Relaxed structures: I4/mcm Ta2B(001) on P63/mmc AuSn(10-10)

3 cells of Ta2B(001) on 4 of AuSn(10-10), with [010] along [0001]; the film is strained by +0.2% and −3.2% in the plane and +1.3% along its normal. The learned potential PET-MAD placed the film on the substrate, for up to three pairs of terminations. DFT then relaxed up to 6 Å on each side of the interface, with the rest of the substrate held and the rest of the film rigid, and the same atoms of each slab alone.

The interface (32 Au, 30 B, 32 Sn and 60 Ta atoms), relaxed in r2SCAN+rVV10:
154
Lattice="0 5.5855 0 -17.3372 0 0 0 0 40.32" pbc="T T F"
Sn -17.318 1.395 7.282
Sn -12.983 1.395 7.282
Sn -8.649 1.395 7.282
Sn -4.315 1.395 7.282
Au -15.15 2.8 8.424
Au -10.816 2.8 8.424
Au -6.482 2.8 8.424
Au -2.148 2.8 8.424
Au -15.153 5.575 8.432
Au -10.818 5.575 8.432
Au -6.484 5.575 8.432
Au -2.15 5.575 8.432
Sn -17.319 4.188 9.538
Sn -12.985 4.188 9.538
Sn -8.65 4.188 9.538
Sn -4.316 4.188 9.538
Sn -15.17 1.397 10.92
Sn -10.835 1.397 10.92
Sn -6.501 1.397 10.92
Sn -2.167 1.397 10.92
Au -13.003 0 12.079
Au -8.669 0 12.079
Au -4.334 0 12.079
Au 0 0 12.079
Au -13.003 2.793 12.079
Au -8.669 2.793 12.079
Au -4.334 2.793 12.079
Au 0 2.793 12.079
Sn -15.17 4.189 13.33
Sn -10.836 4.189 13.33
Sn -6.501 4.189 13.33
Sn -2.167 4.189 13.33
Sn -13.003 1.396 14.581
Sn -8.669 1.396 14.581
Sn -4.334 1.396 14.581
Sn 0 1.396 14.581
Au -2.143 2.894 15.711
Au -10.831 2.792 15.777
Au -6.38 2.816 15.826
Au -15.266 5.515 15.783
Au -10.848 5.554 15.799
Au -6.52 5.559 15.835
Au -15.143 2.77 15.908
Au -2.185 0.067 15.972
Sn -8.743 4.133 17.198
Sn -12.905 4.095 17.305
Sn -0.039 4.187 17.264
Sn -4.372 4.459 17.454
Sn -7.355 1.408 18.046
Sn -14.458 1.187 18.111
Sn -11.245 1.407 18.178
Sn -2.471 1.905 18.214
Sn -6.431 3.619 19.983
Sn -1.248 5.364 20.018
Au -3.938 0.588 20.106
Au -0.496 2.667 20.137
Au -12.341 3.629 20.096
Au -9.356 1.233 20.183
Sn -15.115 3.383 20.209
Sn -9.611 3.997 20.175
Au -15.859 0.422 20.299
Au -3.64 3.417 20.479
Au -6.611 0.799 20.624
Au -12.567 0.82 20.653
Ta -10.613 1.815 22.604
Ta -4.769 1.835 22.594
Ta -16.345 1.875 22.632
Ta -13.445 2.695 22.643
Ta -7.724 2.697 22.558
Ta -1.914 2.707 22.61
Ta -17.283 4.635 22.57
Ta -11.543 4.639 22.624
Ta -5.677 4.58 22.621
Ta -2.856 5.434 22.631
Ta -14.401 5.504 22.638
Ta -8.61 5.485 22.607
B -0.928 0.864 23.725
B -6.711 0.863 23.791
B -15.383 3.674 23.819
B -9.611 3.651 23.76
B -12.491 0.866 23.886
B -3.808 3.642 23.866
Ta -14.428 1.796 25.086
Ta -8.633 1.803 25.051
Ta -2.841 1.78 25.069
Ta -17.311 2.719 25.079
Ta -11.511 2.737 25.075
Ta -5.75 2.721 25.065
Ta -13.465 4.582 25.084
Ta -7.682 4.583 25.061
Ta -1.881 4.595 25.078
Ta -16.365 5.523 25.07
Ta -10.549 5.513 25.074
Ta -4.791 5.521 25.065
B -12.486 0.866 26.234
B -3.818 3.652 26.235
B -6.716 0.86 26.274
B -0.931 0.865 26.328
B -15.389 3.662 26.287
B -9.593 3.654 26.306
Ta -16.334 1.787 27.518
Ta -10.558 1.783 27.512
Ta -4.779 1.788 27.507
Ta -13.443 2.733 27.512
Ta -7.665 2.732 27.51
Ta -1.894 2.738 27.513
Ta -17.312 4.575 27.522
Ta -11.535 4.583 27.512
Ta -5.751 4.577 27.504
Ta -14.419 5.529 27.513
Ta -8.64 5.527 27.51
Ta -2.872 5.523 27.513
B -12.489 0.863 28.694
B -6.71 0.863 28.694
B -0.931 0.863 28.694
B -15.38 3.655 28.692
B -9.601 3.655 28.692
B -3.822 3.655 28.692
Ta -14.4 1.8 29.961
Ta -8.621 1.8 29.961
Ta -2.842 1.8 29.961
Ta -17.29 2.72 29.962
Ta -11.511 2.72 29.962
Ta -5.732 2.72 29.962
Ta -13.471 4.594 29.961
Ta -7.692 4.594 29.961
Ta -1.913 4.594 29.961
Ta -16.358 5.512 29.962
Ta -10.579 5.512 29.962
Ta -4.8 5.512 29.962
B -12.489 0.862 31.228
B -6.71 0.862 31.228
B -0.931 0.862 31.228
B -15.378 3.657 31.23
B -9.598 3.657 31.23
B -3.819 3.657 31.23
Ta -16.366 1.8 32.425
Ta -10.587 1.8 32.425
Ta -4.808 1.8 32.425
Ta -13.477 2.722 32.426
Ta -7.698 2.722 32.426
Ta -1.919 2.722 32.426
Ta -17.278 4.595 32.429
Ta -11.499 4.595 32.429
Ta -5.72 4.595 32.429
Ta -14.39 5.512 32.43
Ta -8.611 5.512 32.43
Ta -2.832 5.512 32.43
B -12.489 0.865 33.083
B -6.71 0.865 33.083
B -0.931 0.865 33.083
B -15.377 3.654 33.087
B -9.598 3.654 33.087
B -3.819 3.654 33.087

The strained slab of I4/mcm Ta2B(001) alone (30 B and 60 Ta atoms), relaxed in r2SCAN+rVV10:
90
Lattice="0 5.5855 0 -17.3372 0 0 0 0 24" pbc="T T F"
Ta -16.332 1.775 6.781
Ta -10.553 1.775 6.781
Ta -4.774 1.775 6.781
Ta -13.444 2.712 6.781
Ta -7.665 2.712 6.781
Ta -1.886 2.712 6.781
Ta -17.33 4.567 6.781
Ta -11.551 4.567 6.781
Ta -5.772 4.567 6.781
Ta -14.442 5.504 6.781
Ta -8.663 5.504 6.781
Ta -2.883 5.504 6.781
B -12.498 0.847 7.922
B -6.718 0.847 7.922
B -0.939 0.847 7.922
B -15.387 3.639 7.925
B -9.608 3.639 7.926
B -3.829 3.639 7.925
Ta -14.41 1.784 9.207
Ta -8.631 1.784 9.207
Ta -2.852 1.784 9.207
Ta -17.3 2.701 9.207
Ta -11.521 2.701 9.207
Ta -5.742 2.701 9.207
Ta -13.474 4.577 9.207
Ta -7.695 4.577 9.207
Ta -1.916 4.577 9.207
Ta -16.364 5.495 9.207
Ta -10.585 5.495 9.207
Ta -4.806 5.495 9.207
B -12.497 0.847 10.413
B -6.718 0.847 10.413
B -0.939 0.847 10.412
B -15.387 3.639 10.411
B -9.608 3.639 10.411
B -3.829 3.639 10.411
Ta -16.342 1.768 11.651
Ta -10.563 1.768 11.651
Ta -4.784 1.768 11.651
Ta -13.452 2.718 11.651
Ta -7.673 2.718 11.651
Ta -1.894 2.718 11.651
Ta -17.321 4.561 11.651
Ta -11.542 4.561 11.651
Ta -5.763 4.561 11.651
Ta -14.432 5.511 11.651
Ta -8.653 5.511 11.651
Ta -2.874 5.511 11.651
B -12.497 0.846 12.837
B -6.718 0.846 12.837
B -0.939 0.846 12.837
B -15.387 3.639 12.834
B -9.608 3.639 12.834
B -3.829 3.639 12.834
Ta -14.408 1.784 14.104
Ta -8.629 1.784 14.104
Ta -2.849 1.784 14.104
Ta -17.298 2.703 14.104
Ta -11.519 2.703 14.104
Ta -5.74 2.703 14.104
Ta -13.478 4.577 14.104
Ta -7.699 4.577 14.104
Ta -1.92 4.577 14.104
Ta -16.366 5.495 14.105
Ta -10.587 5.495 14.105
Ta -4.808 5.495 14.105
B -12.497 0.846 15.371
B -6.718 0.846 15.371
B -0.938 0.846 15.371
B -15.385 3.64 15.373
B -9.606 3.64 15.373
B -3.827 3.64 15.373
Ta -16.373 1.783 16.568
Ta -10.595 1.783 16.568
Ta -4.815 1.783 16.568
Ta -13.484 2.706 16.569
Ta -7.705 2.706 16.569
Ta -1.926 2.706 16.569
Ta -17.285 4.578 16.572
Ta -11.506 4.578 16.572
Ta -5.727 4.578 16.572
Ta -14.397 5.496 16.572
Ta -8.618 5.496 16.572
Ta -2.839 5.496 16.572
B -12.496 0.849 17.225
B -6.717 0.849 17.225
B -0.938 0.849 17.225
B -15.384 3.637 17.229
B -9.605 3.637 17.229
B -3.826 3.637 17.229

The interface (32 Au, 30 B, 32 Sn and 60 Ta atoms), relaxed in r2SCAN+rVV10:
154
Lattice="0 5.5855 0 -17.3372 0 0 0 0 40.32" pbc="T T F"
Sn -17.318 1.395 7.309
Sn -12.983 1.395 7.309
Sn -8.649 1.395 7.309
Sn -4.315 1.395 7.309
Au -15.15 2.8 8.451
Au -10.816 2.8 8.451
Au -6.482 2.8 8.451
Au -2.148 2.8 8.451
Au -15.153 5.575 8.459
Au -10.818 5.575 8.459
Au -6.484 5.575 8.459
Au -2.15 5.575 8.459
Sn -17.319 4.188 9.565
Sn -12.985 4.188 9.565
Sn -8.65 4.188 9.565
Sn -4.316 4.188 9.565
Sn -15.17 1.397 10.948
Sn -10.835 1.397 10.948
Sn -6.501 1.397 10.948
Sn -2.167 1.397 10.948
Au -13.003 0 12.106
Au -8.669 0 12.106
Au -4.334 0 12.106
Au 0 0 12.106
Au -13.003 2.793 12.106
Au -8.669 2.793 12.106
Au -4.334 2.793 12.106
Au 0 2.793 12.106
Sn -15.17 4.189 13.357
Sn -10.836 4.189 13.357
Sn -6.501 4.189 13.357
Sn -2.167 4.189 13.357
Sn -13.003 1.396 14.608
Sn -8.669 1.396 14.608
Sn -4.334 1.396 14.608
Sn 0 1.396 14.608
Au -10.781 5.559 15.667
Au -2.137 0.01 15.757
Au -15.22 2.826 15.835
Au -6.426 2.855 15.796
Au -15.151 0.002 15.87
Au -2.224 2.835 15.944
Au -6.561 0.008 15.98
Au -10.815 2.817 15.951
Sn -13.055 4.118 17.236
Sn -0.008 4.12 17.327
Sn -4.266 4.401 17.292
Sn -8.758 4.329 17.371
Sn -11.401 1.103 18.054
Sn -1.626 1.25 18.213
Sn -6.938 1.644 18.222
Sn -15.547 1.361 18.27
Au -9.235 0.29 19.849
Au -3.605 0.327 19.935
Sn -14.767 4.27 19.922
Au -8.358 3.137 20.08
Sn -2.769 3.266 20.066
Au -11.969 5.005 20.231
Sn -6.291 5.124 20.17
Au -0.312 5.19 20.162
Au -13.675 1.722 20.274
Sn -11.008 2.558 20.437
Au -16.987 2.452 20.572
Au -5.475 2.515 20.561
B -8.21 5.532 21.894
B -2.457 5.518 21.88
B -14.108 5.561 21.901
Ta -10.17 4.546 22.548
Ta -9.229 1.805 22.603
Ta -3.5 1.798 22.592
Ta -13.068 3.632 22.596
Ta -1.442 3.609 22.611
Ta -16.021 4.533 22.608
Ta -4.419 4.499 22.581
Ta -12.111 0.914 22.662
Ta -6.305 0.885 22.741
Ta -0.545 0.893 22.688
Ta -15.111 1.836 22.681
Ta -7.223 3.616 22.668
B -14.068 5.516 23.694
B -8.271 5.501 23.707
B -2.507 5.496 23.69
B -11.155 2.735 24.003
B -16.952 2.731 24.082
B -5.367 2.726 24.067
Ta -15.943 0.817 25.107
Ta -10.158 0.825 25.082
Ta -4.367 0.82 25.097
Ta -1.585 1.746 25.108
Ta -13.13 1.755 25.099
Ta -7.354 1.758 25.119
Ta -14.982 3.697 25.102
Ta -9.206 3.701 25.083
Ta -3.418 3.698 25.089
Ta -12.175 4.628 25.07
Ta -6.386 4.63 25.112
Ta -0.63 4.629 25.098
B -16.948 2.725 26.119
B -11.164 2.728 26.129
B -5.376 2.723 26.129
B -14.052 5.517 26.441
B -8.278 5.515 26.442
B -2.497 5.513 26.463
Ta -12.136 0.855 27.547
Ta -6.357 0.855 27.547
Ta -0.578 0.855 27.547
Ta -15.025 1.796 27.547
Ta -9.246 1.796 27.547
Ta -3.467 1.796 27.547
Ta -13.081 3.648 27.546
Ta -7.302 3.648 27.546
Ta -1.523 3.648 27.546
Ta -15.971 4.59 27.546
Ta -10.192 4.59 27.546
Ta -4.413 4.59 27.546
B -14.052 5.514 28.686
B -8.273 5.514 28.686
B -2.494 5.514 28.686
B -16.942 2.721 28.823
B -11.163 2.721 28.823
B -5.384 2.721 28.823
Ta -15.942 0.855 30.014
Ta -10.163 0.855 30.014
Ta -4.384 0.855 30.014
Ta -13.084 1.768 30.013
Ta -7.305 1.768 30.013
Ta -1.526 1.768 30.013
Ta -15.023 3.678 30.013
Ta -9.243 3.678 30.013
Ta -3.464 3.678 30.013
Ta -12.163 4.59 30.015
Ta -6.384 4.59 30.015
Ta -0.605 4.59 30.015
B -16.941 2.722 31.163
B -11.161 2.722 31.163
B -5.382 2.722 31.163
B -14.054 5.514 31.324
B -8.275 5.514 31.324
B -2.496 5.514 31.324
Ta -12.12 0.894 32.462
Ta -6.341 0.894 32.462
Ta -0.562 0.894 32.462
Ta -15.053 1.808 32.456
Ta -9.274 1.808 32.456
Ta -3.495 1.808 32.456
Ta -13.048 3.643 32.459
Ta -7.269 3.643 32.459
Ta -1.49 3.643 32.459
Ta -15.985 4.55 32.462
Ta -10.206 4.55 32.462
Ta -4.427 4.55 32.462
B -14.055 5.516 33.099
B -8.276 5.516 33.099
B -2.497 5.516 33.099

The strained slab of I4/mcm Ta2B(001) alone (30 B and 60 Ta atoms), relaxed in r2SCAN+rVV10:
90
Lattice="0 5.5855 0 -17.3372 0 0 0 0 25.6" pbc="T T F"
B -14.037 5.545 7.219
B -8.258 5.545 7.219
B -2.479 5.545 7.219
Ta -12.098 0.929 7.909
Ta -6.319 0.929 7.909
Ta -0.539 0.929 7.909
Ta -15.052 1.841 7.902
Ta -9.273 1.841 7.902
Ta -3.494 1.841 7.902
Ta -13.022 3.665 7.902
Ta -7.243 3.665 7.902
Ta -1.464 3.665 7.902
Ta -15.976 4.577 7.909
Ta -10.197 4.577 7.909
Ta -4.418 4.576 7.909
B -14.037 5.545 9.009
B -8.258 5.545 9.009
B -2.479 5.545 9.009
B -16.927 2.753 9.277
B -11.147 2.753 9.277
B -5.368 2.753 9.277
Ta -15.926 0.856 10.355
Ta -10.147 0.856 10.355
Ta -4.367 0.856 10.355
Ta -13.106 1.789 10.361
Ta -7.327 1.789 10.361
Ta -1.547 1.789 10.361
Ta -14.968 3.716 10.361
Ta -9.189 3.716 10.361
Ta -3.41 3.716 10.361
Ta -12.148 4.649 10.354
Ta -6.369 4.649 10.354
Ta -0.59 4.649 10.354
B -16.926 2.753 11.41
B -11.147 2.753 11.41
B -5.368 2.753 11.41
B -14.037 5.545 11.687
B -8.258 5.545 11.687
B -2.479 5.545 11.687
Ta -12.12 0.886 12.803
Ta -6.341 0.886 12.803
Ta -0.562 0.886 12.803
Ta -15.009 1.826 12.803
Ta -9.23 1.826 12.803
Ta -3.451 1.826 12.803
Ta -13.065 3.679 12.802
Ta -7.286 3.679 12.802
Ta -1.507 3.679 12.802
Ta -15.954 4.62 12.802
Ta -10.175 4.62 12.802
Ta -4.396 4.62 12.802
B -14.036 5.545 13.942
B -8.257 5.545 13.942
B -2.477 5.545 13.942
B -16.926 2.752 14.079
B -11.147 2.752 14.079
B -5.368 2.752 14.079
Ta -15.926 0.885 15.271
Ta -10.147 0.885 15.271
Ta -4.368 0.885 15.271
Ta -13.067 1.798 15.269
Ta -7.288 1.798 15.269
Ta -1.509 1.798 15.269
Ta -15.006 3.708 15.27
Ta -9.227 3.708 15.27
Ta -3.448 3.708 15.27
Ta -12.147 4.621 15.271
Ta -6.367 4.621 15.271
Ta -0.589 4.621 15.271
B -16.924 2.752 16.419
B -11.145 2.752 16.419
B -5.366 2.752 16.419
B -14.037 5.545 16.58
B -8.258 5.545 16.58
B -2.479 5.545 16.58
Ta -12.104 0.924 17.719
Ta -6.325 0.924 17.719
Ta -0.546 0.924 17.719
Ta -15.037 1.838 17.712
Ta -9.258 1.838 17.712
Ta -3.479 1.838 17.712
Ta -13.032 3.673 17.715
Ta -7.253 3.673 17.715
Ta -1.474 3.673 17.715
Ta -15.969 4.58 17.719
Ta -10.19 4.58 17.719
Ta -4.411 4.58 17.719
B -14.039 5.546 18.355
B -8.26 5.546 18.355
B -2.481 5.546 18.355

The interface (32 Au, 30 B, 32 Sn and 60 Ta atoms), relaxed in r2SCAN+rVV10:
154
Lattice="0 5.5855 0 -17.3372 0 0 0 0 38.4" pbc="T T F"
Sn -17.318 1.395 6.646
Sn -12.983 1.395 6.646
Sn -8.649 1.395 6.646
Sn -4.315 1.395 6.646
Au -15.15 2.8 7.788
Au -10.816 2.8 7.788
Au -6.482 2.8 7.788
Au -2.148 2.8 7.788
Au -15.153 5.575 7.796
Au -10.818 5.575 7.796
Au -6.484 5.575 7.796
Au -2.15 5.575 7.796
Sn -17.319 4.188 8.902
Sn -12.985 4.188 8.902
Sn -8.65 4.188 8.902
Sn -4.316 4.188 8.902
Sn -15.17 1.397 10.284
Sn -10.835 1.397 10.284
Sn -6.501 1.397 10.284
Sn -2.167 1.397 10.284
Au -13.003 0 11.443
Au -8.669 0 11.443
Au -4.334 0 11.443
Au 0 0 11.443
Au -13.003 2.793 11.443
Au -8.669 2.793 11.443
Au -4.334 2.793 11.443
Au 0 2.793 11.443
Sn -15.17 4.189 12.694
Sn -10.836 4.189 12.694
Sn -6.501 4.189 12.694
Sn -2.167 4.189 12.694
Sn -13.003 1.396 13.945
Sn -8.669 1.396 13.945
Sn -4.334 1.396 13.945
Sn 0 1.396 13.945
Au -2.134 0.031 15.141
Au -6.531 2.856 15.135
Au -6.553 0.024 15.213
Au -15.153 2.781 15.159
Au -2.28 2.866 15.191
Au -15.111 5.554 15.155
Au -10.831 2.747 15.277
Au -10.865 5.522 15.259
Sn -17.289 4.175 16.362
Sn -8.668 4.215 16.64
Sn -4.44 4.15 16.639
Sn -13.062 4.147 16.675
Au -3.756 1.242 17.165
Sn -0.848 1.433 17.415
Sn -14.571 1.39 17.542
Sn -6.813 1.514 17.576
Sn -10.697 1.363 17.796
Au -8.563 5.538 19.199
Sn -16.938 4.559 19.379
Au -2.225 0.082 19.49
Au -8.601 2.763 19.476
Sn -2.58 2.956 19.454
Au -14.237 3.558 19.454
Sn -11.322 4.01 19.479
Sn -5.813 4.471 19.485
Au -12.795 0.735 19.572
Au -16.343 1.714 19.588
Au -4.957 1.66 19.592
B -12.236 2.319 21.228
B -6.477 2.27 21.221
B -0.689 2.296 21.224
B -15.105 5.139 21.256
B -9.403 5.082 21.264
B -3.616 5.124 21.262
Ta -8.388 1.344 21.949
Ta -7.477 4.148 21.945
Ta -17.06 0.444 21.998
Ta -5.532 0.415 22.047
Ta -11.27 0.451 21.993
Ta -14.192 1.429 21.979
Ta -2.623 1.392 22.008
Ta -10.307 3.189 22.038
Ta -4.562 3.245 21.99
Ta -16.12 3.282 21.977
Ta -13.2 4.214 21.999
Ta -1.666 4.179 21.964
B -12.26 2.319 23.161
B -6.475 2.316 23.155
B -0.688 2.324 23.151
B -15.135 5.124 23.177
B -9.357 5.092 23.172
B -3.572 5.099 23.174
Ta -13.217 0.468 24.445
Ta -16.112 1.392 24.45
Ta -8.386 3.245 24.45
Ta -14.168 3.256 24.447
Ta -17.061 4.175 24.45
Ta -7.439 0.458 24.451
Ta -1.655 0.46 24.452
Ta -10.329 1.377 24.453
Ta -4.547 1.384 24.458
Ta -2.604 3.249 24.45
Ta -11.282 4.177 24.451
Ta -5.504 4.174 24.455
B -12.25 2.318 25.683
B -6.472 2.315 25.689
B -0.692 2.317 25.691
B -15.14 5.115 25.679
B -9.358 5.105 25.686
B -3.579 5.107 25.681
Ta -17.057 0.449 26.908
Ta -11.278 0.449 26.908
Ta -5.499 0.449 26.908
Ta -14.167 1.39 26.908
Ta -8.388 1.39 26.908
Ta -2.609 1.39 26.908
Ta -16.112 3.242 26.908
Ta -10.333 3.242 26.908
Ta -4.554 3.242 26.908
Ta -13.222 4.183 26.908
Ta -7.443 4.183 26.908
Ta -1.664 4.183 26.908
B -12.249 2.315 28.128
B -6.47 2.315 28.128
B -0.691 2.315 28.128
B -15.138 5.107 28.121
B -9.359 5.107 28.121
B -3.58 5.107 28.121
Ta -13.238 0.468 29.369
Ta -7.459 0.468 29.369
Ta -1.68 0.468 29.369
Ta -16.127 1.37 29.369
Ta -10.348 1.37 29.369
Ta -4.569 1.37 29.369
Ta -14.151 3.261 29.37
Ta -8.372 3.261 29.37
Ta -2.593 3.261 29.37
Ta -17.039 4.165 29.369
Ta -11.26 4.165 29.369
Ta -5.481 4.165 29.369
B -12.249 2.314 30.611
B -6.47 2.314 30.611
B -0.691 2.314 30.611
B -15.135 5.107 30.617
B -9.356 5.107 30.617
B -3.577 5.107 30.617
Ta -17.069 0.465 31.777
Ta -11.29 0.465 31.777
Ta -5.511 0.465 31.777
Ta -14.179 1.373 31.777
Ta -8.4 1.373 31.777
Ta -2.621 1.373 31.777
Ta -16.099 3.259 31.776
Ta -10.32 3.259 31.776
Ta -4.541 3.259 31.776
Ta -13.206 4.168 31.777
Ta -7.427 4.168 31.777
Ta -1.648 4.168 31.777

The strained slab of I4/mcm Ta2B(001) alone (30 B and 60 Ta atoms), relaxed in r2SCAN+rVV10:
90
Lattice="0 5.5855 0 -17.3372 0 0 0 0 24" pbc="T T F"
B -12.27 2.339 6.777
B -6.491 2.339 6.777
B -0.712 2.339 6.777
B -15.159 5.132 6.777
B -9.38 5.132 6.777
B -3.601 5.132 6.777
Ta -17.078 0.472 7.46
Ta -11.298 0.472 7.46
Ta -5.519 0.472 7.46
Ta -14.188 1.414 7.46
Ta -8.409 1.414 7.46
Ta -2.63 1.414 7.46
Ta -16.131 3.264 7.46
Ta -10.352 3.264 7.46
Ta -4.573 3.264 7.46
Ta -13.241 4.207 7.46
Ta -7.462 4.207 7.46
Ta -1.683 4.207 7.46
B -12.27 2.339 8.65
B -6.491 2.339 8.65
B -0.712 2.339 8.65
B -15.159 5.132 8.648
B -9.38 5.132 8.648
B -3.601 5.132 8.648
Ta -13.234 0.475 9.916
Ta -7.455 0.475 9.916
Ta -1.676 0.475 9.916
Ta -16.123 1.409 9.916
Ta -10.344 1.409 9.916
Ta -4.565 1.409 9.916
Ta -14.196 3.269 9.916
Ta -8.417 3.269 9.916
Ta -2.638 3.269 9.916
Ta -17.084 4.203 9.916
Ta -11.305 4.203 9.916
Ta -5.526 4.203 9.916
B -12.27 2.339 11.15
B -6.491 2.339 11.15
B -0.712 2.339 11.15
B -15.159 5.132 11.155
B -9.38 5.132 11.155
B -3.601 5.132 11.155
Ta -17.077 0.473 12.362
Ta -11.298 0.473 12.362
Ta -5.519 0.473 12.362
Ta -14.187 1.414 12.362
Ta -8.408 1.414 12.362
Ta -2.629 1.414 12.362
Ta -16.132 3.265 12.362
Ta -10.353 3.265 12.362
Ta -4.574 3.265 12.362
Ta -13.242 4.206 12.362
Ta -7.463 4.206 12.362
Ta -1.684 4.206 12.362
B -12.269 2.338 13.582
B -6.49 2.338 13.582
B -0.711 2.338 13.582
B -15.159 5.13 13.575
B -9.379 5.13 13.575
B -3.6 5.13 13.575
Ta -13.258 0.491 14.823
Ta -7.479 0.491 14.823
Ta -1.7 0.491 14.823
Ta -16.147 1.394 14.823
Ta -10.368 1.394 14.823
Ta -4.589 1.394 14.823
Ta -14.171 3.284 14.824
Ta -8.392 3.284 14.824
Ta -2.613 3.284 14.824
Ta -17.059 4.188 14.823
Ta -11.28 4.188 14.823
Ta -5.501 4.188 14.823
B -12.269 2.337 16.065
B -6.49 2.337 16.065
B -0.711 2.337 16.065
B -15.155 5.13 16.071
B -9.376 5.13 16.071
B -3.597 5.13 16.071
Ta -17.089 0.488 17.231
Ta -11.31 0.488 17.231
Ta -5.531 0.488 17.231
Ta -14.199 1.397 17.231
Ta -8.42 1.397 17.231
Ta -2.641 1.397 17.231
Ta -16.119 3.282 17.23
Ta -10.34 3.282 17.23
Ta -4.561 3.282 17.23
Ta -13.226 4.191 17.231
Ta -7.447 4.191 17.231
Ta -1.668 4.191 17.231
